Relaxed structures from a DFT study of a C dangling bond (backed by three Si, a C adatom over a second-layer C) near the interface of SiO2 on the polar faces of 4H-SiC (model 2)

They can include metastable forms and reference structures, such as a clean host or a free molecule. Learned potentials proposed many of the starting structures, and made any amorphous part.

A periodic cell (C182H15O124Si238, charge -1), relaxed in HSE06:
559
Lattice="10.6704 11.089 0 -11.524 11.089 0 -0.5752 0.4311 25.8088" pbc="T T T"
C -2.281 4.261 0.746
C 2.791 5.805 0.734
C -4.025 10.176 0.676
C 7.072 10.176 0.675
C -6.978 10.984 0.693
C 4.119 10.985 0.693
C -9.938 11.713 0.693
C 1.159 11.714 0.693
C -1.845 12.409 0.671
C 9.253 12.409 0.671
C -7.838 13.961 0.717
C 3.259 13.962 0.716
C -2.708 15.35 0.745
C -5.706 16.162 0.708
C 5.391 16.163 0.709
C 2.364 16.894 0.733
C 0.7 3.565 0.82
C -0.187 6.511 0.788
C -3.141 7.255 0.784
C -6.136 7.998 0.769
C 4.961 7.998 0.769
C 1.959 8.741 0.787
C -0.998 9.476 0.788
C -4.841 13.155 0.781
C 6.257 13.156 0.781
C 0.273 14.654 0.819
C -0.614 17.599 0.787
C -3.568 18.344 0.783
C 1.532 19.829 0.787
C -1.425 20.566 0.788
Si -7.418 9.232 1.324
Si 3.679 9.232 1.323
Si -2.293 10.698 1.307
Si 8.805 10.698 1.307
Si -8.258 12.226 1.35
Si 2.839 12.227 1.349
Si -6.124 14.406 1.333
Si 4.973 14.406 1.332
Si 0.281 1.827 1.357
Si 2.401 4.077 1.393
Si -0.592 4.782 1.415
Si -3.552 5.526 1.356
Si 4.51 6.291 1.357
Si 1.524 7.027 1.395
Si -1.446 7.758 1.389
Si -4.436 8.465 1.379
Si 6.661 8.465 1.378
Si -10.391 9.993 1.353
Si 0.706 9.993 1.353
Si -5.272 11.442 1.36
Si 5.825 11.442 1.36
Si -0.146 12.916 1.356
Si -3.131 13.633 1.357
Si 7.966 13.633 1.357
Si 1.974 15.167 1.392
Si -1.019 15.871 1.414
Si -3.98 16.616 1.355
Si 4.083 17.38 1.357
Si 1.097 18.116 1.394
Si -1.873 18.848 1.388
C 0.271 1.832 3.247
C -3.571 5.526 3.248
C 4.527 6.275 3.248
C -7.415 9.25 3.228
C 3.682 9.251 3.227
C 0.696 9.99 3.245
C -2.31 10.708 3.215
C 8.788 10.708 3.215
C -5.278 11.441 3.246
C 5.819 11.442 3.245
C -8.26 12.203 3.24
C 2.837 12.204 3.24
C -0.157 12.921 3.247
C -3.136 13.654 3.246
C 7.962 13.654 3.246
C -6.128 14.418 3.229
C 4.97 14.419 3.229
C -3.998 16.615 3.247
C 4.1 17.364 3.248
C 0.27 21.079 3.245
C 2.404 4.064 3.271
C -0.588 4.793 3.287
C 1.543 7.021 3.273
C -1.44 7.755 3.272
C -4.428 8.488 3.262
C 6.669 8.488 3.261
C 1.977 15.153 3.27
C -1.015 15.882 3.286
C 1.117 18.11 3.272
C -1.867 18.844 3.27
Si 0.696 3.559 3.893
Si -2.297 4.291 3.885
Si 2.826 5.787 3.89
Si -0.16 6.525 3.896
Si -3.146 7.255 3.88
Si -6.142 8.005 3.865
Si 4.955 8.006 3.865
Si 1.974 8.756 3.869
Si -1.013 9.487 3.863
Si -4.001 10.213 3.871
Si 7.096 10.213 3.87
Si -6.988 10.964 3.869
Si 4.11 10.964 3.869
Si -9.97 11.702 3.879
Si 1.128 11.702 3.879
Si -1.864 12.425 3.867
Si 9.233 12.424 3.867
Si -4.851 13.176 3.862
Si 6.247 13.175 3.862
Si -7.832 13.925 3.879
Si 3.265 13.925 3.879
Si 0.269 14.648 3.892
Si -2.724 15.38 3.884
Si -5.709 16.135 3.871
Si 5.388 16.134 3.871
Si 2.398 16.876 3.889
Si -0.587 17.614 3.895
Si -3.573 18.344 3.879
Si 1.547 19.845 3.869
Si -1.44 20.576 3.863
C -6.144 8 5.747
C 4.953 8 5.745
C -1.008 9.487 5.748
C -3.998 10.223 5.749
C 7.099 10.224 5.747
C 9.238 12.434 5.75
C -4.857 13.182 5.747
C 6.24 13.182 5.747
C -1.435 20.576 5.746
C 0.697 3.562 5.776
C -2.296 4.293 5.764
C 2.826 5.779 5.766
C -0.153 6.521 5.771
C -3.144 7.252 5.758
C 1.972 8.75 5.752
C -6.992 10.966 5.752
C 4.105 10.966 5.751
C -9.972 11.704 5.765
C 1.125 11.704 5.764
C -1.859 12.434 5.75
C -7.837 13.919 5.766
C 3.26 13.919 5.766
C 0.27 14.651 5.775
C -2.723 15.382 5.763
C -5.712 16.129 5.753
C 5.386 16.129 5.754
C 2.399 16.869 5.766
C -0.58 17.611 5.769
C -3.571 18.341 5.755
C 1.546 19.839 5.752
Si 1.98 2.335 6.408
Si -1.011 3.067 6.402
Si 4.109 4.555 6.404
Si 1.124 5.289 6.411
Si -1.856 6.016 6.385
Si -4.859 6.763 6.375
Si 6.238 6.763 6.375
Si 3.241 7.507 6.378
Si 0.268 8.251 6.392
Si -2.713 8.987 6.369
Si 8.384 8.987 6.368
Si -5.713 9.728 6.368
Si 5.384 9.728 6.369
Si -8.696 10.47 6.395
Si 2.402 10.47 6.396
Si -0.584 11.206 6.395
Si 10.513 11.206 6.396
Si -3.57 11.958 6.372
Si 7.528 11.957 6.372
Si -6.557 12.687 6.396
Si 4.54 12.686 6.396
Si 1.553 13.424 6.407
Si -1.438 14.157 6.401
Si -4.431 14.903 6.399
Si 6.667 14.902 6.399
Si 3.682 15.644 6.403
Si 0.696 16.378 6.41
Si -2.284 17.105 6.384
Si 2.814 18.596 6.378
Si -0.161 19.34 6.391
C -2.713 8.986 8.245
C -5.714 9.724 8.247
C 5.383 9.725 8.245
C 7.531 11.973 8.248
C -3.139 20.075 8.242
C -1.008 3.07 8.296
C -4.004 3.818 8.295
C 1.126 5.287 8.306
C -1.843 6.006 8.261
C -4.857 6.76 8.256
C 3.228 7.501 8.251
C 0.266 8.248 8.284
C -8.698 10.469 8.287
C 2.4 10.469 8.287
C -11.685 11.205 8.289
C -0.587 11.206 8.289
C -3.567 11.973 8.25
C -6.556 12.688 8.291
C 4.542 12.688 8.29
C -9.545 13.425 8.301
C 1.552 13.425 8.3
C -1.435 14.159 8.295
C -4.431 14.908 8.294
C -7.418 15.645 8.299
C 3.679 15.645 8.298
C 0.698 16.377 8.304
C -2.27 17.095 8.258
C -5.284 17.849 8.253
C 2.801 18.59 8.253
C -0.162 19.337 8.283
Si -3.123 7.239 8.831
Si -6.166 7.985 8.838
Si 4.933 7.985 8.842
Si -3.993 10.245 8.822
Si 7.103 10.244 8.824
Si -3.551 18.329 8.833
Si -1.441 1.35 8.922
Si 0.697 3.565 8.935
Si -2.291 4.298 8.923
Si -5.287 5.048 8.925
Si 2.828 5.79 8.937
Si -0.151 6.522 8.924
Si -9.127 8.741 8.908
Si 1.974 8.74 8.91
Si -1.015 9.476 8.904
Si -6.984 10.956 8.899
Si 4.116 10.954 8.902
Si -9.982 11.7 8.923
Si 1.118 11.7 8.922
Si -1.866 12.441 8.919
Si -4.847 13.185 8.921
Si 6.251 13.182 8.922
Si -7.837 13.921 8.928
Si 3.261 13.919 8.927
Si 0.27 14.654 8.933
Si -2.719 15.39 8.923
Si -5.713 16.141 8.928
Si 2.399 16.877 8.934
Si -0.582 17.612 8.924
Si -1.446 20.564 8.908
C -3.114 7.23 10.673
C -6.177 7.973 10.685
C 4.918 7.972 10.682
C -3.989 10.252 10.662
C 7.109 10.255 10.657
C -3.539 18.317 10.668
C -1.442 1.346 10.816
C 0.695 3.57 10.825
C -2.297 4.302 10.817
C -5.291 5.046 10.825
C 2.827 5.796 10.84
C -0.151 6.528 10.822
C -9.118 8.746 10.793
C 1.982 8.745 10.793
C -1.015 9.471 10.793
C -6.977 10.952 10.782
C 4.122 10.951 10.783
C -9.986 11.703 10.811
C 1.112 11.702 10.81
C -1.868 12.437 10.815
C -4.842 13.18 10.818
C 6.256 13.179 10.819
C -7.837 13.922 10.815
C 3.26 13.921 10.813
C 0.268 14.659 10.823
C -2.724 15.393 10.815
C -5.718 16.137 10.826
C 2.398 16.884 10.838
C -0.58 17.618 10.82
C -1.445 20.559 10.793
Si -4.429 8.487 11.094
Si 6.669 8.488 11.085
Si -3.577 5.56 11.413
Si -1.46 7.744 11.418
Si -7.394 9.215 11.4
Si 3.711 9.212 11.411
Si -10.404 9.966 11.43
Si 0.701 9.966 11.429
Si -2.313 10.697 11.398
Si 8.777 10.692 11.411
Si -5.255 11.434 11.396
Si 5.846 11.427 11.408
Si -8.266 12.186 11.415
Si 2.836 12.182 11.415
Si -1.021 15.895 11.45
Si -4.006 16.657 11.424
Si -1.896 18.833 11.43
Si 0.255 1.851 11.467
Si -2.709 2.575 11.481
Si 2.404 4.067 11.467
Si -0.592 4.803 11.451
Si -6.564 6.289 11.467
Si 4.537 6.296 11.483
Si 1.557 7.044 11.477
Si -0.168 12.941 11.465
Si -3.136 13.67 11.479
Si -6.127 14.404 11.47
Si 4.97 14.396 11.468
Si 1.977 15.153 11.464
Si 1.123 18.133 11.474
C -4.433 8.476 12.816
C 6.665 8.477 12.803
C -0.606 4.818 13.339
C -3.595 5.596 13.306
C -1.495 7.744 13.348
C -7.344 9.207 13.3
C 3.755 9.207 13.301
C -10.397 9.964 13.319
C 0.701 9.964 13.321
C -2.336 10.66 13.292
C 8.758 10.659 13.294
C -5.226 11.399 13.298
C 5.873 11.4 13.301
C -8.255 12.17 13.293
C 2.841 12.172 13.291
C -1.034 15.909 13.335
C -4.022 16.686 13.305
C -1.927 18.833 13.348
C 0.241 1.862 13.387
C -2.697 2.579 13.417
C 2.407 4.068 13.365
C -6.554 6.302 13.446
C 4.544 6.302 13.448
C 1.552 7.085 13.395
C -0.185 12.952 13.385
C -3.124 13.67 13.414
C -6.121 14.375 13.388
C 4.975 14.377 13.387
C 1.98 15.158 13.362
C 1.123 18.173 13.392
Si -3.324 7.427 13.832
Si -4.055 9.971 13.812
Si -6.936 10.942 13.831
Si 4.168 10.937 13.833
Si -5.262 5.039 13.949
Si -5.896 8.066 13.852
Si 5.242 8.078 13.907
Si -1.023 9.457 13.868
Si 7.027 9.93 13.872
Si -9.983 11.699 13.905
Si 1.119 11.702 13.904
Si -7.851 13.882 13.946
Si 3.243 13.879 13.947
Si -0.619 17.644 13.949
Si -3.785 18.545 13.89
Si -1.463 20.543 13.871
Si 0.677 3.606 13.989
Si -2.324 4.366 13.958
Si 2.807 5.815 14.028
Si -0.178 6.548 13.952
Si -9.051 8.83 14.002
Si 2.062 8.832 14.006
Si 9.216 12.337 13.998
Si -1.879 12.352 13.993
Si -4.824 13.111 13.974
Si 6.272 13.1 13.976
Si 0.247 14.701 13.986
Si -2.757 15.469 13.955
Si -5.684 16.139 13.956
Si 2.367 16.902 14.024
C -4.419 8.503 15.125
C 6.658 8.498 15.279
H -10.003 11.697 15.371
H 1.089 11.699 15.37
O -1.121 9.438 15.501
O -6.835 10.877 15.458
O 4.247 10.906 15.46
O -1.523 20.531 15.503
O 0.681 3.877 15.632
O -2.489 4.535 15.597
O -5.089 5.053 15.584
O -0.058 6.418 15.589
O -8.854 9.213 15.639
O 2.241 9.219 15.642
O -1.807 11.999 15.623
O 9.295 11.998 15.627
O -4.752 12.948 15.6
O 6.342 12.983 15.607
O -7.934 13.744 15.57
O 3.157 13.753 15.572
O 0.257 14.968 15.628
O -2.906 15.618 15.595
O -5.51 16.116 15.59
O -0.481 17.51 15.584
O 2.495 5.757 15.668
O 2.071 16.849 15.665
H -4.403 8.516 16.209
Si 0.577 16.46 16.245
Si 1.006 5.368 16.25
Si -3.787 4.828 16.528
Si -7.909 10.253 16.49
Si 3.195 10.254 16.494
Si -1.502 10.637 16.488
Si 9.59 10.628 16.492
Si -4.202 15.923 16.53
Si -7.942 13.101 17.04
Si 3.145 13.098 17.039
O -8.586 11.593 17.141
O 2.499 11.594 17.142
Si -4.925 13.202 17.184
Si 6.164 13.207 17.192
O -2.763 10.216 17.439
O -3.578 6.077 17.51
O 8.348 10.234 17.46
O -0.254 10.823 17.49
O -4.476 14.696 17.524
O 6.6 14.712 17.537
O -3.973 17.137 17.54
O -0.675 21.905 17.489
O -7.043 9.524 17.636
O -6.449 12.972 17.612
O 4.638 12.984 17.617
O 4.043 9.541 17.653
O 0.41 16.572 17.845
O 0.836 5.477 17.851
O -8.724 14.149 17.995
O 2.351 14.144 17.991
O -4.013 12.312 18.14
O 7.085 12.335 18.152
O -5.286 7.724 18.486
O 5.759 7.653 18.53
Si -3.171 11.106 18.739
Si 7.932 11.124 18.745
Si -6.591 8.587 18.846
Si 4.5 8.583 18.842
O 0.764 1.819 18.876
Si -4.181 6.629 18.894
O 0.319 12.91 18.911
Si -4.604 17.709 18.896
Si -11.361 11.459 18.958
Si -0.263 11.452 18.967
O -7.794 7.561 19.084
O 3.251 7.609 19.099
Si -9.571 13.85 19.337
Si 1.516 13.859 19.342
Si 0.573 5.398 19.449
Si 0.136 16.501 19.44
O -1.799 11.548 19.466
O 9.304 11.582 19.47
O -2.972 7.418 19.588
O -3.414 18.528 19.596
O -4.749 5.492 19.93
O -0.958 5.743 19.88
O -0.494 8.328 19.941
O -4.036 10.402 19.896
O 7.074 10.431 19.914
O -5.13 16.552 19.946
O -1.391 16.851 19.87
O -0.927 19.435 19.939
O 1.134 3.989 19.962
O -10.444 10.642 20.018
O 0.654 10.626 20.015
O 0.698 15.093 19.958
O -6.336 9.372 20.243
O 4.776 9.37 20.24
O 3.824 5.29 20.287
O 1.431 6.425 20.346
Si -1.576 7.183 20.32
O 3.369 16.352 20.314
O 1 17.536 20.325
Si -2.014 18.291 20.313
Si 3.005 6.674 20.37
O -6.188 11.922 20.398
O 4.896 11.918 20.396
O -8.585 13.193 20.425
O 2.509 13.214 20.432
Si 2.576 17.751 20.373
Si -5.39 10.576 20.756
Si 5.709 10.578 20.754
Si 0.184 9.414 20.941
Si -6.275 15.946 20.917
Si 4.807 15.941 20.924
Si -0.246 20.516 20.94
Si -7.165 12.96 21.141
Si 3.93 12.961 21.14
O -6.314 14.341 21.119
O 4.795 14.337 21.12
O -7.613 7.409 21.717
O 3.486 7.405 21.725
O 1.382 8.857 21.846
O 0.958 19.954 21.838
O -1.912 7.414 21.897
O -2.333 18.512 21.896
O -0.979 9.869 21.978
O -1.4 20.969 21.988
O -5.055 10.606 22.346
O 6.034 10.615 22.35
O -5.718 5.443 22.434
O -6.15 16.53 22.434
O -7.533 12.301 22.581
O 3.557 12.306 22.582
Si -8.408 8.427 22.665
Si 2.692 8.424 22.669
Si -1.759 8.742 22.819
Si -2.186 19.838 22.819
O -7.568 9.729 23.105
O 3.526 9.731 23.107
O -3.105 9.367 23.41
O 7.991 9.374 23.409
Si -4.093 10.625 23.644
Si 7 10.629 23.643
Si -8.006 11.189 23.643
Si 3.09 11.191 23.642
O -3.364 12.065 23.782
O 7.731 12.069 23.785
O -9.618 11.074 23.885
O 1.477 11.076 23.884
Si -6.026 15.804 23.862
Si 5.074 15.805 23.864
O -4.085 4.203 23.981
O -4.514 15.291 23.982
O 2.007 18.724 24.047
O -0.417 1.162 24.104
O 2.698 4.942 24.085
O 2.435 7.636 24.054
O -0.882 8.296 24.103
O -0.844 12.25 24.104
O -6.946 14.473 24.064
O 4.151 14.475 24.062
O 2.271 16.033 24.084
O -1.312 19.388 24.106
O -1.751 3.369 24.221
O -2.137 6.005 24.234
O -9.626 13.591 24.152
O 1.469 13.593 24.153
O -2.18 14.457 24.22
O -2.564 17.093 24.233
O 0.446 6.024 24.258
O 0.018 17.115 24.256
Si -1.815 1.798 24.614
Si -10.431 12.259 24.645
Si 0.665 12.26 24.645
Si -2.242 12.887 24.613
Si -2.713 4.579 24.714
Si 1.988 6.233 24.709
Si -8.454 14.567 24.681
Si 2.643 14.568 24.68
Si -3.142 15.668 24.713
Si 1.56 17.323 24.707
Si -0.846 6.827 24.77
Si -1.275 17.917 24.768
O -5.875 5.771 25.079
O -4.839 10.375 25.061
O 6.256 10.378 25.061
O -7.379 11.624 25.074
O 3.715 11.628 25.073
O -6.304 16.859 25.079
H 0.121 4.019 25.535
H -3.734 7.71 25.498
H -6.679 8.417 25.484
H 4.418 8.417 25.484
H 1.351 9.157 25.504
H -1.545 9.857 25.507
H -5.422 13.538 25.498
H 5.676 13.538 25.498
H -0.306 15.108 25.534
H -4.161 18.8 25.496
H 0.924 20.246 25.503
H -1.972 20.946 25.507
